Relaxed structures from a DFT study of the aqueous equilibrium [Fe(NH3)(H2O)5]³⁺ ⇌ [Fe(NH3)(OH)(H2O)4]²⁺ + H⁺

They can include metastable forms and fragments. Learned potentials proposed many of the starting structures.

A dissolved species (1 Fe, 13 H, 1 N and 5 O atoms, charge +3, sextet), relaxed in B3LYP-D4 in a continuum of water:
20
pbc="F F F"
Fe -0.12 0.057 -0.051
N 1.739 0.165 0.909
H 2.22 1.043 0.679
H 2.355 -0.607 0.634
H 1.635 0.134 1.929
O 0.492 1.279 -1.568
O 0.407 -1.563 -1.185
O -0.82 -1.197 1.406
O -1.985 -0.002 -0.929
O -0.789 1.69 0.99
H -0.053 1.298 -2.375
H 1.424 1.301 -1.851
H 0.591 -2.411 -0.743
H 1.076 -1.446 -1.884
H -0.224 -1.802 1.885
H -1.637 -1.693 1.217
H -2.745 0.398 -0.472
H -2.292 -0.83 -1.339
H -0.394 2.559 0.793
H -0.881 1.625 1.957

A dissolved species (1 Fe, 15 H, 1 N and 6 O atoms, charge +3, sextet), relaxed in B3LYP-D4 in a continuum of water:
23
pbc="F F F"
Fe -0.023 -0.07 -0.039
N -0.063 1.414 -1.566
H 0.657 2.126 -1.415
H 0.106 0.981 -2.479
H -0.971 1.891 -1.608
O -1.462 -0.825 -1.511
O 0.341 1.768 1.067
O 0.662 -0.69 1.946
O -1.79 -0.098 1.05
O 0.389 -2.12 -0.344
O 2.047 0.066 -0.476
H -1.901 -1.647 -1.228
H -2.185 -0.229 -1.775
H 0.432 1.558 2.013
H -0.356 2.444 1.014
H 1.611 -0.891 2.017
H 0.198 -1.464 2.309
H -1.803 0.37 1.903
H -2.625 0.113 0.597
H 0.508 -2.412 -1.265
H 1.126 -2.505 0.162
H 2.489 0.886 -0.195
H 2.616 -0.665 -0.176

A dissolved species (1 Fe, 13 H, 1 N and 5 O atoms, charge +3, sextet), relaxed in B3LYP-D4 in a continuum of water:
20
pbc="F F F"
Fe -0.026 0.036 -0.072
N 0.925 0.622 1.698
H 0.388 0.345 2.527
H 1.044 1.64 1.73
H 1.856 0.198 1.782
O -0.167 -1.916 0.523
O 0.062 1.948 -0.809
O -0.974 -0.501 -1.799
O 1.776 -0.357 -0.955
O -1.848 0.43 0.769
H 0.647 -2.443 0.622
H -0.751 -2.137 1.271
H 0.635 2.12 -1.578
H -0.77 2.435 -0.954
H -1.188 0.096 -2.535
H -1.271 -1.4 -2.02
H 2.541 -0.683 -0.446
H 1.759 -0.849 -1.796
H -2.004 0.339 1.726
H -2.634 0.076 0.315

A dissolved species (1 Fe, 15 H, 1 N and 6 O atoms, charge +3, sextet), relaxed in B3LYP-D4 in a continuum of water:
23
pbc="F F F"
Fe 0.067 -0.05 -0.043
N -1.459 -1.192 0.818
H -2.123 -0.611 1.339
H -1.986 -1.698 0.098
H -1.079 -1.891 1.466
O 1.83 -0.633 1.004
O -0.76 -0.247 -2.057
O -0.039 1.009 1.872
O 0.742 -1.908 -0.882
O 1.358 1.286 -0.951
O -1.441 1.506 -0.232
H 2.241 0.02 1.596
H 2.551 -1.001 0.463
H -0.277 0.238 -2.749
H -1.694 0.009 -2.154
H 0.124 0.475 2.669
H 0.566 1.77 1.937
H 0.908 -2.658 -0.284
H 0.151 -2.228 -1.584
H 2.175 1.549 -0.492
H 1.001 2.08 -1.385
H -1.371 2.097 -1.001
H -1.485 2.078 0.553

A dissolved species (1 Fe, 13 H, 1 N and 5 O atoms, charge +3, sextet), relaxed in B3LYP-D4 in a continuum of water:
20
pbc="F F F"
Fe -0.016 0.034 0.051
N -0.759 1.581 -1.144
H -0.027 2.267 -1.359
H -1.131 1.231 -2.034
H -1.516 2.084 -0.668
O 0.71 1.398 1.395
O -1.768 -0.069 1.098
O 1.744 0.088 -0.99
O -0.697 -1.44 -1.19
O 0.772 -1.429 1.276
H 0.95 -2.315 0.915
H -2.62 0.092 0.655
H 1.766 0.302 -1.94
H 0.355 1.387 2.302
H -1.369 -2.06 -0.856
H 2.368 -0.646 -0.848
H -0.046 -1.959 -1.694
H 1.499 -1.209 1.885
H 1.676 1.504 1.464
H -1.891 -0.84 1.682

A dissolved species (1 Fe, 13 H, 1 N and 5 O atoms, charge +3, sextet), relaxed in B3LYP-D4 in a continuum of water:
20
pbc="F F F"
Fe -0.05 0.035 -0.011
N -0.901 -0.677 1.762
H -1.554 0.008 2.159
H -1.429 -1.541 1.599
H -0.19 -0.875 2.474
O 0.699 0.703 -1.812
O -1.872 -0.088 -0.944
O 0.381 -1.892 -0.554
O -0.439 1.97 0.51
O 1.82 0.222 0.79
H -2.267 0.729 -1.298
H 0.983 -2.019 -1.31
H 2.223 1.107 0.845
H 1.656 0.659 -1.986
H -0.019 2.671 -0.022
H 0.606 -2.572 0.106
H -1.999 -0.784 -1.614
H -0.403 2.257 1.44
H 0.238 0.488 -2.642
H 2.515 -0.4 0.509

A dissolved species (1 Fe, 13 H, 1 N and 5 O atoms, charge +3, sextet), relaxed in B3LYP-D4 in a continuum of water:
20
pbc="F F F"
Fe -0.036 -0.038 -0.03
N -0.937 -0.602 1.771
H -1.692 0.043 2.027
H -1.351 -1.538 1.696
H -0.266 -0.62 2.546
O 0.754 0.542 -1.845
O -1.857 -0.086 -0.968
O 0.282 -1.989 -0.535
O -0.318 1.927 0.467
O 1.848 0.041 0.76
H -1.984 -0.708 -1.708
H 0.844 -2.166 -1.311
H 2.276 0.909 0.869
H 1.624 0.978 -1.877
H -0.269 2.227 1.392
H 0.5 -2.66 0.137
H -2.264 0.76 -1.23
H 0.138 2.595 -0.076
H 0.187 0.965 -2.514
H 2.522 -0.578 0.428

A dissolved species with 12 outer waters (1 Fe, 37 H, 1 N and 17 O atoms, charge +3, sextet), relaxed in B3LYP-D4 in a continuum of water:
56
pbc="F F F"
Fe 0.615 0.324 0.556
N 2.315 1.051 1.62
H 2.073 1.864 2.192
H 3.061 1.331 0.973
H 2.699 0.338 2.246
O 1.103 1.578 -0.999
O 1.786 -1.167 -0.236
O 0.143 -0.779 2.192
O -0.945 -0.46 -0.51
O -0.55 1.812 1.271
H 0.903 1.232 -1.914
H 2.074 1.809 -1.021
H 2.415 -1.652 0.362
H 2.302 -0.949 -1.064
H 0.852 -1.23 2.752
H -0.629 -1.391 2.083
H -1.793 0.084 -0.569
H -0.825 -0.882 -1.405
H -1.007 2.414 0.627
H -1.199 1.63 2.023
O 3.763 1.775 -0.997
H 3.816 0.99 -1.588
H 4.228 2.49 -1.457
O 2.078 -1.837 3.582
H 1.849 -2.624 4.101
H 2.681 -2.156 2.87
O -2.312 1.431 3.167
H -2.986 0.835 2.756
H -1.955 0.933 3.918
O -3.205 0.856 -0.66
H -2.949 1.799 -0.57
H -3.628 0.583 0.188
O 3.153 -0.489 -2.435
H 3.613 -1.173 -2.944
H 2.412 -0.163 -3.001
O 0.847 0.533 -3.444
H 0.151 -0.172 -3.437
H 0.685 1.082 -4.226
O 3.55 -2.465 1.344
H 4.443 -2.085 1.3
H 3.663 -3.405 1.127
O -0.998 -1.372 -3.011
H -0.919 -2.306 -3.255
H -1.948 -1.109 -3.153
O -2.06 -2.144 1.452
H -2.135 -3.11 1.423
H -1.779 -1.861 0.557
O -3.485 -0.35 -3.14
H -4.245 -0.952 -3.155
H -3.513 0.084 -2.256
O -1.976 3.343 -0.435
H -2.379 4.14 -0.055
H -1.539 3.638 -1.25
O -3.986 -0.203 1.759
H -4.877 -0.464 2.036
H -3.453 -1.031 1.712

A dissolved species (1 Fe, 12 H, 1 N and 5 O atoms, charge +2, sextet), relaxed in B3LYP-D4 in a continuum of water:
19
pbc="F F F"
Fe -0.024 0.276 -0.133
N -0.128 -0.453 -2.116
H -0.881 -1.136 -2.237
H 0.744 -0.908 -2.403
H -0.303 0.312 -2.775
O -0.13 -1.805 0.47
O -2.113 0.195 0.036
O 0.001 0.553 1.995
O 0.069 2.051 -0.572
O 2.052 -0.018 -0.025
H 0.055 -1.964 1.411
H 0.399 -2.458 -0.018
H -2.565 1.02 0.279
H -2.491 -0.506 0.595
H -0.708 1.123 2.339
H 0.831 0.918 2.348
H 0.21 2.734 0.104
H 2.602 0.77 0.121
H 2.379 -0.704 0.582

A dissolved species (1 Fe, 10 H, 1 N and 4 O atoms, charge +2, sextet), relaxed in B3LYP-D4 in a continuum of water:
16
pbc="F F F"
Fe -0.184 -0.066 -0.229
N -1.212 0.721 1.393
H -0.57 0.961 2.158
H -1.895 0.054 1.768
H -1.718 1.577 1.142
O 0.259 1.89 -0.806
O -0.245 -1.919 0.735
O -1.285 -0.476 -1.591
O 1.832 -0.361 -0.292
H -0.983 -0.844 -2.44
H 0.438 -2.126 1.398
H 2.372 0.173 -0.901
H 1.04 2.326 -0.422
H -0.318 -2.702 0.162
H 0.288 2.062 -1.763
H 2.181 -1.269 -0.312

A dissolved species (1 Fe, 12 H, 1 N and 5 O atoms, charge +2, sextet), relaxed in B3LYP-D4 in a continuum of water:
19
pbc="F F F"
Fe 0.151 0.185 -0.295
N -1.566 1.401 -0.495
H -2.401 0.851 -0.72
H -1.769 1.928 0.359
H -1.439 2.083 -1.249
O 0.881 1.322 1.31
O -0.998 -0.862 1.225
O 1.145 1.037 -1.578
O -0.665 -1.26 -1.577
O 1.655 -1.265 0.175
H 1.746 1.748 1.184
H 0.9 0.906 2.189
H -0.501 -1.501 1.761
H -1.514 -0.335 1.859
H 2.068 0.782 -1.742
H -1.015 -2.074 -1.177
H -0.123 -1.534 -2.337
H 1.414 -2.197 0.038
H 2.032 -1.216 1.071

A dissolved species (1 Fe, 12 H, 1 N and 5 O atoms, charge +2, sextet), relaxed in B3LYP-D4 in a continuum of water:
19
pbc="F F F"
Fe 0.259 -0.311 -0.113
N 0.843 1.733 -0.137
H 1.26 2.016 0.755
H 0.057 2.364 -0.32
H 1.542 1.904 -0.867
O 0.515 -0.495 1.963
O -1.703 0.487 0.405
O 1.896 -1.011 -0.547
O -0.708 -2.2 -0.034
O -0.477 -0.184 -2.073
H 1.431 -0.483 2.289
H 0.007 0.103 2.538
H -2.369 -0.179 0.644
H -1.754 1.167 1.098
H 2.677 -0.462 -0.723
H -1.055 -2.473 0.832
H -1.426 -2.347 -0.673
H -1.176 0.468 -2.254
H 0.181 -0.095 -2.783

A dissolved species (1 Fe, 12 H, 1 N and 5 O atoms, charge +2, sextet), relaxed in B3LYP-D4 in a continuum of water:
19
pbc="F F F"
Fe -0.393 0.13 -0.015
N 1.254 1.449 -0.283
H 1.364 2.071 0.524
H 1.111 2.043 -1.105
H 2.145 0.961 -0.415
O -0.176 0.101 2.071
O -1.784 -1.461 0.218
O 1.11 -1.445 0.008
O -0.455 -0.318 -2.063
O -1.686 1.428 -0.04
H -0.393 0.924 2.541
H 0.665 -0.22 2.441
H -1.782 -2.139 -0.479
H -1.753 -1.941 1.063
H 1.89 -1.315 0.574
H 0.774 -2.331 0.226
H 0.347 -0.7 -2.46
H -0.75 0.393 -2.657
H -1.487 2.372 -0.146

A dissolved species (1 Fe, 10 H, 1 N and 4 O atoms, charge +2, sextet), relaxed in B3LYP-D4 in a continuum of water:
16
pbc="F F F"
Fe 0.199 0.08 0.226
N -1.776 0.427 0.753
H -2.049 -0.116 1.578
H -1.944 1.417 0.961
H -2.412 0.164 -0.009
O 0.734 -0.701 -1.58
O 0.195 1.916 -0.767
O 1.347 0.539 1.533
O -0.063 -1.911 0.803
H 1.122 -1.593 -1.621
H 1.203 -0.147 -2.229
H -0.154 1.956 -1.675
H 1.037 2.404 -0.771
H 2.315 0.462 1.462
H 0.719 -2.365 1.163
H -0.475 -2.529 0.174

A dissolved species (1 Fe, 12 H, 1 N and 5 O atoms, charge +2, sextet), relaxed in B3LYP-D4 in a continuum of water:
19
pbc="F F F"
Fe 0.044 0.188 0.331
N 0.267 -1.641 1.368
H 1.043 -2.2 0.999
H 0.46 -1.472 2.359
H -0.576 -2.222 1.318
O -0.138 1.795 -1.073
O -2.046 0.012 0.269
O 2.109 0.26 -0.041
O -0.002 -1.056 -1.451
O 0.083 1.265 1.813
H -0.965 1.822 -1.585
H 0.582 1.871 -1.722
H -2.566 0.731 0.666
H -2.457 -0.19 -0.589
H 2.415 0.053 -0.94
H 2.576 1.067 0.234
H -0.499 -1.892 -1.419
H -0.283 -0.616 -2.271
H -0.045 2.224 1.736

A dissolved species with 12 outer waters (1 Fe, 36 H, 1 N and 17 O atoms, charge +2, sextet), relaxed in B3LYP-D4 in a continuum of water:
55
pbc="F F F"
Fe -0.177 -0.395 -0.496
N 0.946 1.419 -0.438
H 1.288 1.653 0.498
H 0.369 2.203 -0.752
H 1.755 1.373 -1.063
O 0.349 -0.901 1.444
O -1.753 0.872 0.322
O 1.146 -1.559 -1.155
O -1.69 -1.86 -0.418
O -0.809 0.15 -2.402
H 1.275 -0.672 1.727
H -0.256 -0.661 2.195
H -2.45 0.316 0.758
H -1.421 1.477 1.04
H 1.211 -1.708 -2.132
H -1.26 -2.748 -0.332
H -2.318 -1.744 0.341
H -1.498 0.868 -2.405
H -0.067 0.45 -2.996
O 1.881 2.315 2.583
H 2.457 3 2.213
H 2.337 1.456 2.413
O 3.596 -0.724 -0.521
H 4.244 -1.434 -0.649
H 2.706 -1.116 -0.76
O -3.226 -0.988 1.597
H -4.19 -1.03 1.807
H -2.738 -0.829 2.433
O 0.018 -3.972 -0.446
H 0.304 -4.293 0.423
H 0.625 -3.221 -0.657
O -1.333 -0.164 3.423
H -1.226 0.805 3.269
H -1.081 -0.327 4.345
O 1.488 -1.942 -3.861
H 1.42 -0.983 -4.074
H 0.719 -2.351 -4.287
O 2.866 -0.179 2.026
H 3.374 -0.686 2.677
H 3.273 -0.371 1.14
O 3.556 1.222 -2.454
H 3.851 2.063 -2.075
H 3.681 0.544 -1.744
O 1.308 0.805 -3.909
H 2.119 1.055 -3.394
H 1.27 1.395 -4.676
O -0.822 2.313 2.394
H -1.182 3.179 2.636
H 0.166 2.392 2.44
O -2.724 1.993 -2.005
H -2.461 2.916 -2.145
H -2.514 1.802 -1.063
O -5.921 -1.135 2.063
H -6.322 -0.292 2.328
H -6.158 -1.751 2.775
